Relaxed structures: P4/mmm BaNb4O6(001) on Fm-3m CaO(100)

5 cells of BaNb4O6(001) on 8 of CaO(100), with [2-10] along [001]; the film is strained by +2.5% and +2.5% in the plane and −1.7% along its normal. The learned potential PET-MAD placed the film on the substrate, for up to three pairs of terminations. DFT then relaxed up to 6 Å on each side of the interface, with the rest of the substrate held and the rest of the film rigid, and the same atoms of each slab alone.

The interface (10 Ba, 64 Ca, 40 Nb and 124 O atoms), relaxed in r2SCAN+rVV10:
238
Lattice="6.7783 6.7783 0 -6.7783 6.7783 0 0 0 48" pbc="T T F"
O -0.001 3.386 7.383
Ca -1.694 5.081 7.352
Ca 1.696 5.081 7.352
O -3.39 6.775 7.383
O -0.001 6.775 7.383
O 3.389 6.775 7.383
Ca -5.083 8.47 7.352
Ca -1.694 8.47 7.352
Ca 1.696 8.47 7.352
Ca 5.085 8.47 7.352
O -3.39 10.165 7.383
O -0.001 10.165 7.383
O 3.389 10.165 7.383
Ca -1.694 11.859 7.352
Ca 1.696 11.859 7.352
O -0.001 13.554 7.383
O -1.695 1.694 9.727
O 1.694 1.694 9.727
Ca -3.388 3.388 9.717
Ca 0.001 3.388 9.717
O -5.085 5.084 9.727
O -1.695 5.084 9.727
O 1.694 5.084 9.727
O 5.083 5.084 9.727
Ca -6.778 6.777 9.717
Ca -3.389 6.777 9.717
Ca 0.001 6.777 9.717
Ca 3.39 6.777 9.717
O -1.695 8.473 9.727
O 1.694 8.473 9.727
Ca -3.388 10.166 9.717
Ca 0.001 10.166 9.717
O 0 0 12.109
Ca -1.695 1.695 12.109
Ca 1.695 1.695 12.109
O -3.389 3.389 12.109
O 0 3.389 12.109
O 3.389 3.389 12.109
Ca -5.084 5.084 12.109
Ca -1.695 5.084 12.109
Ca 1.695 5.084 12.109
Ca 5.084 5.084 12.109
O -3.389 6.778 12.109
O 0 6.778 12.109
O 3.389 6.778 12.109
Ca -1.695 8.473 12.109
Ca 1.695 8.473 12.109
O 0 10.168 12.109
Ca 0 0 14.506
O -1.695 1.695 14.506
O 1.695 1.695 14.506
Ca -3.389 3.389 14.506
Ca 0 3.389 14.506
Ca 3.389 3.389 14.506
O -5.084 5.084 14.506
O -1.695 5.084 14.506
O 1.695 5.084 14.506
O 5.084 5.084 14.506
Ca -3.389 6.778 14.506
Ca 0 6.778 14.506
Ca 3.389 6.778 14.506
O -1.695 8.473 14.506
O 1.695 8.473 14.506
Ca 0 10.168 14.506
O 0 0 16.902
Ca -1.695 1.695 16.902
Ca 1.695 1.695 16.902
O -3.389 3.389 16.902
O 0 3.389 16.902
O 3.389 3.389 16.902
Ca -5.084 5.084 16.902
Ca -1.695 5.084 16.902
Ca 1.695 5.084 16.902
Ca 5.084 5.084 16.902
O -3.389 6.778 16.902
O 0 6.778 16.902
O 3.389 6.778 16.902
Ca -1.695 8.473 16.902
Ca 1.695 8.473 16.902
O 0 10.168 16.902
Ca 0 0 19.299
O -1.695 1.695 19.299
O 1.695 1.695 19.299
Ca -3.389 3.389 19.299
Ca 0 3.389 19.299
Ca 3.389 3.389 19.299
O -5.084 5.084 19.299
O -1.695 5.084 19.299
O 1.695 5.084 19.299
O 5.084 5.084 19.299
Ca -3.389 6.778 19.299
Ca 0 6.778 19.299
Ca 3.389 6.778 19.299
O -1.695 8.473 19.299
O 1.695 8.473 19.299
Ca 0 10.168 19.299
O 3.389 3.389 21.555
Ca 1.66 5.105 21.619
Ca 5.106 5.118 21.619
Ca -5.106 8.438 21.619
Ca -1.66 8.451 21.619
O 0 0 21.697
O -0.053 3.35 21.726
O -3.351 6.725 21.726
O 0 6.778 21.697
O 3.35 6.831 21.726
O 0.053 10.206 21.726
Ca -1.693 5.032 21.78
Ca -5.033 5.086 21.78
Ca 1.692 8.524 21.78
Ca 5.032 8.471 21.78
O -3.389 3.389 21.857
Ca 3.39 3.389 23.725
O 1.707 5.04 23.842
O 5.041 5.072 23.842
O -5.04 8.485 23.842
O -1.707 8.515 23.842
Ca -0.001 0 24.058
Ca -0.001 6.777 24.058
Ca 0.243 3.315 24.201
Ca 3.315 6.535 24.201
Ca -3.316 7.021 24.203
Ca -0.243 10.241 24.203
O -1.402 4.952 24.417
O -4.954 5.377 24.417
O 4.952 8.179 24.416
O 1.4 8.602 24.416
Ca 3.389 10.166 24.73
O -1.394 2.849 26.546
O 1.275 3.991 26.526
O -2.854 5.385 26.545
O 3.989 5.495 26.526
O -0.003 6.776 26.457
O 6.775 6.776 26.457
O -3.996 8.053 26.526
O 2.848 8.165 26.546
O -1.284 9.56 26.526
O 1.386 10.703 26.545
Nb 3.386 3.386 26.627
Nb -0.852 4.854 26.583
Nb -4.86 5.926 26.583
Nb 4.855 7.625 26.583
Nb 0.847 8.696 26.583
Nb 1.4 4.06 28.536
Nb 4.059 5.371 28.536
Nb -4.066 8.18 28.536
Nb -1.409 9.491 28.536
O 0.673 2.029 28.6
Nb -1.354 2.701 28.613
Nb -2.708 5.424 28.613
O 2.028 6.098 28.599
Nb -0.003 6.776 28.568
Nb 6.774 6.775 28.568
O -2.036 7.451 28.599
Nb 2.7 8.127 28.613
O 3.386 10.164 28.645
Nb 1.348 10.85 28.613
O -0.68 11.521 28.599
Nb 3.385 3.385 30.56
Nb -0.675 4.752 30.573
Nb -4.759 6.103 30.573
Nb 4.752 7.446 30.573
Nb 0.668 8.798 30.573
O -1.352 2.711 30.697
O 1.344 4.062 30.663
O -2.718 5.427 30.697
O 4.062 5.427 30.664
O -0.004 6.775 30.668
O 6.775 6.775 30.668
O -4.07 8.122 30.664
O 2.712 8.123 30.697
O -1.351 9.488 30.664
O 1.344 10.838 30.697
Ba 0.674 2.03 32.608
O -0.681 4.74 32.609
O -4.748 6.096 32.609
Ba 2.029 6.097 32.608
Ba -2.038 7.453 32.608
O 4.742 7.452 32.609
O 0.675 8.807 32.609
O -3.392 10.163 32.609
Ba 3.385 10.164 32.608
Ba -0.682 11.52 32.608
O -1.359 2.708 34.544
O 1.351 4.063 34.544
O -2.716 5.419 34.544
O 4.064 5.419 34.544
O -0.003 6.775 34.544
O 6.774 6.775 34.544
O -4.071 8.131 34.544
O 2.706 8.13 34.544
O -1.361 9.486 34.544
O 1.352 10.842 34.544
Nb 3.385 3.386 34.656
Nb -0.682 4.742 34.656
Nb -4.749 6.098 34.656
Nb 4.741 7.453 34.656
Nb 0.674 8.809 34.656
Nb -1.36 2.707 36.627
Nb 1.351 4.064 36.627
Nb -2.716 5.419 36.627
Nb 4.063 5.418 36.627
Nb -0.004 6.774 36.627
Nb 6.774 6.775 36.627
Nb -4.071 8.129 36.627
Nb 2.707 8.131 36.627
Nb -1.36 9.486 36.627
Nb 1.351 10.84 36.627
O 0.673 2.028 36.656
O 2.028 6.095 36.656
O -2.039 7.451 36.656
O 3.384 10.162 36.656
O -0.683 11.518 36.656
Nb 3.385 3.386 38.632
Nb -0.682 4.741 38.632
Nb -4.749 6.097 38.632
Nb 4.741 7.453 38.632
Nb 0.674 8.808 38.632
O -1.361 2.705 38.743
O 1.351 4.062 38.742
O -2.716 5.418 38.742
O 4.062 5.416 38.743
O -0.005 6.772 38.743
O 6.773 6.773 38.742
O -4.072 8.127 38.743
O 2.706 8.129 38.742
O -1.361 9.485 38.742
O 1.351 10.839 38.743
Ba 0.671 2.031 40.479
Ba 2.027 6.098 40.479
Ba -2.04 7.454 40.479
Ba 3.383 10.165 40.479
Ba -0.684 11.521 40.479
O -0.683 4.737 40.63
O -4.75 6.093 40.63
O 4.74 7.448 40.63
O 0.673 8.804 40.63
O -3.394 10.16 40.63

The strained slab of P4/mmm BaNb4O6(001) alone (10 Ba, 40 Nb and 60 O atoms), relaxed in r2SCAN+rVV10:
110
Lattice="6.7783 6.7783 0 -6.7783 6.7783 0 0 0 28" pbc="T T F"
O -1.36 2.704 6.946
O 1.351 4.061 6.947
O -2.715 5.417 6.946
O 4.063 5.415 6.947
O -0.004 6.771 6.947
O -4.07 8.127 6.947
O 2.707 8.129 6.946
O -1.36 9.484 6.946
O 1.351 10.838 6.946
O -0.004 13.551 6.947
Nb -0.68 4.742 7.062
Nb -4.746 6.097 7.062
Nb 4.743 7.454 7.062
Nb 0.677 8.81 7.062
Nb -3.391 10.165 7.062
O 0.674 2.028 9.037
Nb -1.359 2.705 8.979
Nb 1.349 4.063 8.979
Nb -2.717 5.418 8.979
Nb 4.064 5.417 8.979
O 2.03 6.095 9.037
Nb -0.004 6.772 8.978
Nb 6.772 6.774 8.978
O -2.037 7.451 9.037
Nb -4.071 8.127 8.979
Nb 2.705 8.13 8.979
Nb -1.361 9.485 8.979
O 3.386 10.162 9.038
Nb 1.352 10.839 8.979
O -0.681 11.518 9.038
Nb -0.681 4.74 11.001
Nb -4.748 6.096 11
Nb 4.742 7.451 11
Nb 0.674 8.807 11
Nb -3.393 10.162 11
O -1.359 2.706 11.101
O 1.353 4.061 11.102
O -2.715 5.417 11.102
O 4.063 5.417 11.102
O -0.004 6.773 11.102
O -4.071 8.129 11.102
O 2.708 8.128 11.102
O -1.359 9.484 11.102
O 1.352 10.84 11.101
O -0.003 13.551 11.102
Ba 0.674 2.029 13.027
O -0.681 4.739 13.028
O -4.748 6.095 13.028
Ba 2.029 6.096 13.027
Ba -2.038 7.452 13.027
O 4.742 7.45 13.028
O 0.675 8.806 13.028
O -3.392 10.162 13.028
Ba 3.385 10.163 13.027
Ba -0.682 11.519 13.027
O -1.359 2.707 14.964
O 1.351 4.062 14.963
O -2.716 5.418 14.963
O 4.063 5.418 14.964
O -0.004 6.774 14.964
O 6.773 6.774 14.963
O -4.071 8.13 14.964
O 2.706 8.129 14.963
O -1.361 9.485 14.963
O 1.352 10.841 14.964
Nb 3.385 3.385 15.076
Nb -0.682 4.741 15.076
Nb -4.749 6.097 15.076
Nb 4.74 7.452 15.076
Nb 0.674 8.808 15.076
Nb -1.36 2.705 17.047
Nb 1.351 4.063 17.047
Nb -2.716 5.418 17.047
Nb 4.062 5.417 17.047
Nb -0.004 6.772 17.047
Nb 6.774 6.774 17.047
Nb -4.072 8.128 17.047
Nb 2.707 8.13 17.047
Nb -1.36 9.485 17.047
Nb 1.351 10.839 17.047
O 0.672 2.027 17.076
O 2.028 6.094 17.076
O -2.039 7.45 17.076
O 3.384 10.161 17.076
O -0.683 11.517 17.076
Nb 3.385 3.385 19.051
Nb -0.682 4.74 19.051
Nb -4.749 6.096 19.051
Nb 4.741 7.452 19.051
Nb 0.674 8.807 19.051
O -1.361 2.704 19.163
O 1.35 4.061 19.162
O -2.717 5.417 19.162
O 4.062 5.415 19.163
O -0.005 6.771 19.163
O 6.773 6.772 19.162
O -4.072 8.126 19.163
O 2.706 8.128 19.162
O -1.361 9.484 19.162
O 1.351 10.838 19.163
Ba 0.671 2.03 20.899
Ba 2.027 6.097 20.899
Ba -2.04 7.453 20.899
Ba 3.382 10.164 20.899
Ba -0.685 11.52 20.899
O -0.683 4.736 21.05
O -4.75 6.092 21.05
O 4.739 7.447 21.05
O 0.672 8.803 21.05
O -3.395 10.159 21.05

The interface (10 Ba, 64 Ca, 40 Nb and 124 O atoms), relaxed in r2SCAN+rVV10:
238
Lattice="6.7783 6.7783 0 -6.7783 6.7783 0 0 0 48" pbc="T T F"
O -0.001 3.386 7.289
Ca -1.694 5.081 7.258
Ca 1.696 5.081 7.258
O -3.39 6.775 7.289
O -0.001 6.775 7.289
O 3.389 6.775 7.289
Ca -5.083 8.47 7.258
Ca -1.694 8.47 7.258
Ca 1.696 8.47 7.258
Ca 5.085 8.47 7.258
O -3.39 10.165 7.289
O -0.001 10.165 7.289
O 3.389 10.165 7.289
Ca -1.694 11.859 7.258
Ca 1.696 11.859 7.258
O -0.001 13.554 7.289
O -1.695 1.694 9.634
O 1.694 1.694 9.634
Ca -3.388 3.388 9.624
Ca 0.001 3.388 9.624
O -5.085 5.084 9.634
O -1.695 5.084 9.634
O 1.694 5.084 9.634
O 5.083 5.084 9.634
Ca -6.778 6.777 9.624
Ca -3.389 6.777 9.624
Ca 0.001 6.777 9.624
Ca 3.39 6.777 9.624
O -1.695 8.473 9.634
O 1.694 8.473 9.634
Ca -3.388 10.166 9.624
Ca 0.001 10.166 9.624
O 0 0 12.016
Ca -1.695 1.695 12.016
Ca 1.695 1.695 12.016
O -3.389 3.389 12.016
O 0 3.389 12.016
O 3.389 3.389 12.016
Ca -5.084 5.084 12.016
Ca -1.695 5.084 12.016
Ca 1.695 5.084 12.016
Ca 5.084 5.084 12.016
O -3.389 6.778 12.016
O 0 6.778 12.016
O 3.389 6.778 12.016
Ca -1.695 8.473 12.016
Ca 1.695 8.473 12.016
O 0 10.168 12.016
Ca 0 0 14.412
O -1.695 1.695 14.412
O 1.695 1.695 14.412
Ca -3.389 3.389 14.412
Ca 0 3.389 14.412
Ca 3.389 3.389 14.412
O -5.084 5.084 14.412
O -1.695 5.084 14.412
O 1.695 5.084 14.412
O 5.084 5.084 14.412
Ca -3.389 6.778 14.412
Ca 0 6.778 14.412
Ca 3.389 6.778 14.412
O -1.695 8.473 14.412
O 1.695 8.473 14.412
Ca 0 10.168 14.412
O 0 0 16.809
Ca -1.695 1.695 16.809
Ca 1.695 1.695 16.809
O -3.389 3.389 16.809
O 0 3.389 16.809
O 3.389 3.389 16.809
Ca -5.084 5.084 16.809
Ca -1.695 5.084 16.809
Ca 1.695 5.084 16.809
Ca 5.084 5.084 16.809
O -3.389 6.778 16.809
O 0 6.778 16.809
O 3.389 6.778 16.809
Ca -1.695 8.473 16.809
Ca 1.695 8.473 16.809
O 0 10.168 16.809
Ca 0 0 19.206
O -1.695 1.695 19.206
O 1.695 1.695 19.206
Ca -3.389 3.389 19.206
Ca 0 3.389 19.206
Ca 3.389 3.389 19.206
O -5.084 5.084 19.206
O -1.695 5.084 19.206
O 1.695 5.084 19.206
O 5.084 5.084 19.206
Ca -3.389 6.778 19.206
Ca 0 6.778 19.206
Ca 3.389 6.778 19.206
O -1.695 8.473 19.206
O 1.695 8.473 19.206
Ca 0 10.168 19.206
O -0.019 3.413 21.522
Ca 5.074 8.452 21.488
O 3.417 3.431 21.642
Ca -1.741 5.136 21.594
Ca 1.678 5.106 21.598
O -6.739 6.771 21.55
O -3.406 6.814 21.642
O -0.041 6.778 21.639
O 3.389 6.751 21.59
Ca 1.638 8.439 21.639
Ca -5.029 8.519 21.564
O 3.372 10.134 21.585
Ca -1.65 11.817 21.615
Ca 1.71 11.835 21.615
Ca -1.688 8.492 21.711
O 0.02 10.146 21.65
Ca -0.084 3.38 23.737
O 5.136 8.412 23.723
Ca 0.069 0.081 23.793
O 1.636 1.845 23.889
O -1.813 5.007 23.947
O 1.613 5.073 23.947
Ca 3.465 6.757 23.866
Ca 3.454 10.039 23.883
O -5.026 5.077 23.977
O -1.563 11.954 24.03
Ca 3.367 3.553 24.125
Ca -3.533 6.867 24.086
O 1.764 8.361 24.072
Ca -0.136 6.626 24.205
O -1.75 8.505 24.154
Ca 0.144 10.157 24.225
O 3.423 4.447 26.59
O -0.499 6.207 26.59
O -4.492 7.255 26.593
O 4.541 8.864 26.624
O 0.539 10.113 26.599
Ba 0.834 3.352 26.812
Ba -3.38 4.719 26.811
Ba 1.99 7.546 26.795
Ba -1.978 8.687 26.847
Ba -0.785 12.623 26.779
O 0.018 1.278 28.483
O -1.304 4.013 28.516
O 1.395 5.345 28.536
O 4.076 6.694 28.512
O 1.356 12.123 28.535
Nb 3.398 4.647 28.627
Nb -0.615 6.039 28.619
O -2.662 6.673 28.562
Nb -4.718 7.352 28.59
O 0.037 8.079 28.576
Nb 4.757 8.757 28.569
O -4.069 9.391 28.555
O 2.698 9.455 28.559
O -1.351 10.774 28.571
Nb 0.673 10.116 28.658
Nb 0.016 1.28 30.634
O 0.697 3.311 30.625
Nb -1.332 3.99 30.638
O -3.367 4.672 30.63
Nb 1.377 5.348 30.647
Nb -2.691 6.702 30.647
Nb 4.084 6.712 30.634
O 2.056 7.384 30.632
O -2.016 8.736 30.634
Nb -4.047 9.409 30.647
Nb 2.738 9.419 30.648
Nb 1.376 12.135 30.647
O -0.662 12.81 30.628
Nb 0.02 8.058 30.658
Nb -1.343 10.775 30.657
Nb 3.409 4.672 32.623
Nb -0.658 6.027 32.623
Nb -4.725 7.383 32.623
Nb 4.764 8.739 32.623
Nb 0.698 10.094 32.623
O 0.02 1.281 32.734
O -1.339 3.995 32.733
O 1.376 5.348 32.734
O -2.691 6.704 32.734
O 4.083 6.706 32.733
O 0.016 8.062 32.733
O -4.051 9.417 32.733
O 2.732 9.415 32.734
O -1.335 10.771 32.734
O 1.372 12.129 32.733
Ba 0.697 3.317 34.67
Ba -3.37 4.672 34.67
O 3.409 4.671 34.671
O -0.658 6.027 34.671
O -4.725 7.382 34.671
Ba 2.053 7.384 34.67
Ba -2.014 8.739 34.67
O 4.765 8.738 34.671
O 0.698 10.094 34.671
Ba -0.659 12.806 34.67
O 0.016 1.28 36.584
O -1.339 3.993 36.585
O 1.372 5.347 36.584
O -2.695 6.703 36.584
O 4.084 6.705 36.585
O 0.017 8.06 36.585
O -4.05 9.416 36.585
O 2.728 9.414 36.584
O -1.339 10.77 36.584
O 1.372 12.127 36.585
Nb 3.409 4.673 36.692
Nb -0.658 6.029 36.692
Nb -4.725 7.384 36.692
Nb 4.764 8.74 36.692
Nb 0.697 10.095 36.692
O 0.696 3.315 38.63
O -3.371 4.67 38.63
O 2.052 7.382 38.63
O -2.015 8.737 38.63
O -0.66 12.804 38.63
Nb 0.014 1.283 38.712
Nb -1.337 3.987 38.713
Nb 1.369 5.35 38.712
Nb -2.698 6.706 38.712
Nb 4.085 6.698 38.713
Nb 0.018 8.054 38.713
Nb -4.049 9.41 38.713
Nb 2.725 9.417 38.712
Nb -1.342 10.773 38.712
Nb 1.374 12.121 38.713
Nb 3.416 4.678 40.615
Nb -0.651 6.034 40.615
Nb -4.718 7.389 40.615
Nb 4.772 8.745 40.615
Nb 0.705 10.101 40.615
O 0.013 1.283 40.746
O -1.342 3.99 40.746
O 1.368 5.35 40.746
O -2.699 6.705 40.746
O 4.081 6.702 40.746
O 0.014 8.057 40.746
O -4.053 9.413 40.746
O 2.724 9.417 40.746
O -1.343 10.772 40.746
O 1.37 12.124 40.746

The strained slab of P4/mmm BaNb4O6(001) alone (10 Ba, 40 Nb and 60 O atoms), relaxed in r2SCAN+rVV10:
110
Lattice="6.7783 6.7783 0 -6.7783 6.7783 0 0 0 28" pbc="T T F"
O 3.408 4.675 6.923
O -0.665 6.03 6.924
O -4.728 7.386 6.924
O 4.763 8.739 6.923
O 0.694 10.092 6.923
Ba 0.693 3.32 7.115
Ba -3.372 4.679 7.115
Ba 2.049 7.391 7.114
Ba -2.017 8.743 7.114
Ba -0.665 12.812 7.115
O 0.016 1.286 8.835
O -1.34 3.997 8.835
O 1.371 5.354 8.834
O -2.696 6.709 8.835
O 4.082 6.709 8.835
O 0.016 8.064 8.835
O -4.051 9.42 8.835
O 2.728 9.421 8.835
O -1.339 10.776 8.835
O 1.371 12.131 8.834
Nb 3.405 4.676 8.916
Nb -0.662 6.031 8.917
Nb -4.729 7.387 8.916
Nb 4.761 8.743 8.917
Nb 0.694 10.098 8.916
O 0.694 3.32 10.928
O -3.373 4.676 10.928
O 2.049 7.387 10.928
O -2.018 8.743 10.928
O -0.662 12.81 10.928
Nb 0.016 1.287 10.952
Nb -1.34 3.998 10.951
Nb 1.372 5.354 10.951
Nb -2.695 6.709 10.952
Nb 4.083 6.709 10.951
Nb 0.016 8.065 10.951
Nb -4.051 9.42 10.951
Nb 2.727 9.421 10.952
Nb -1.34 10.777 10.951
Nb 1.371 12.132 10.951
Nb 3.406 4.676 12.926
Nb -0.661 6.032 12.926
Nb -4.728 7.387 12.926
Nb 4.761 8.743 12.926
Nb 0.694 10.099 12.926
O 0.017 1.286 13.038
O -1.343 3.999 13.037
O 1.373 5.353 13.038
O -2.694 6.708 13.038
O 4.08 6.71 13.037
O 0.013 8.066 13.037
O -4.054 9.422 13.037
O 2.729 9.42 13.038
O -1.338 10.775 13.038
O 1.369 12.133 13.037
Ba 0.694 3.321 14.973
Ba -3.373 4.677 14.973
O 3.406 4.675 14.974
O -0.661 6.031 14.974
O -4.728 7.386 14.974
Ba 2.049 7.388 14.973
Ba -2.018 8.744 14.973
O 4.762 8.742 14.974
O 0.695 10.098 14.974
Ba -0.662 12.811 14.973
O 0.013 1.284 16.887
O -1.342 3.998 16.888
O 1.369 5.351 16.887
O -2.698 6.707 16.887
O 4.081 6.709 16.888
O 0.014 8.065 16.888
O -4.053 9.42 16.888
O 2.724 9.418 16.887
O -1.343 10.774 16.887
O 1.369 12.132 16.888
Nb 3.406 4.677 16.996
Nb -0.661 6.033 16.996
Nb -4.728 7.388 16.996
Nb 4.761 8.744 16.996
Nb 0.694 10.1 16.996
O 0.693 3.319 18.934
O -3.374 4.675 18.934
O 2.049 7.386 18.934
O -2.018 8.742 18.934
O -0.663 12.809 18.934
Nb 0.01 1.287 19.015
Nb -1.341 3.991 19.017
Nb 1.366 5.354 19.015
Nb -2.701 6.71 19.015
Nb 4.082 6.703 19.017
Nb 0.015 8.058 19.017
Nb -4.052 9.414 19.017
Nb 2.722 9.421 19.015
Nb -1.345 10.777 19.015
Nb 1.371 12.125 19.017
Nb 3.413 4.682 20.919
Nb -0.654 6.038 20.919
Nb -4.721 7.394 20.919
Nb 4.769 8.749 20.919
Nb 0.702 10.105 20.919
O 0.01 1.287 21.049
O -1.345 3.995 21.05
O 1.365 5.354 21.049
O -2.702 6.71 21.049
O 4.078 6.706 21.05
O 0.011 8.062 21.05
O -4.056 9.417 21.05
O 2.721 9.421 21.049
O -1.346 10.777 21.049
O 1.366 12.129 21.05
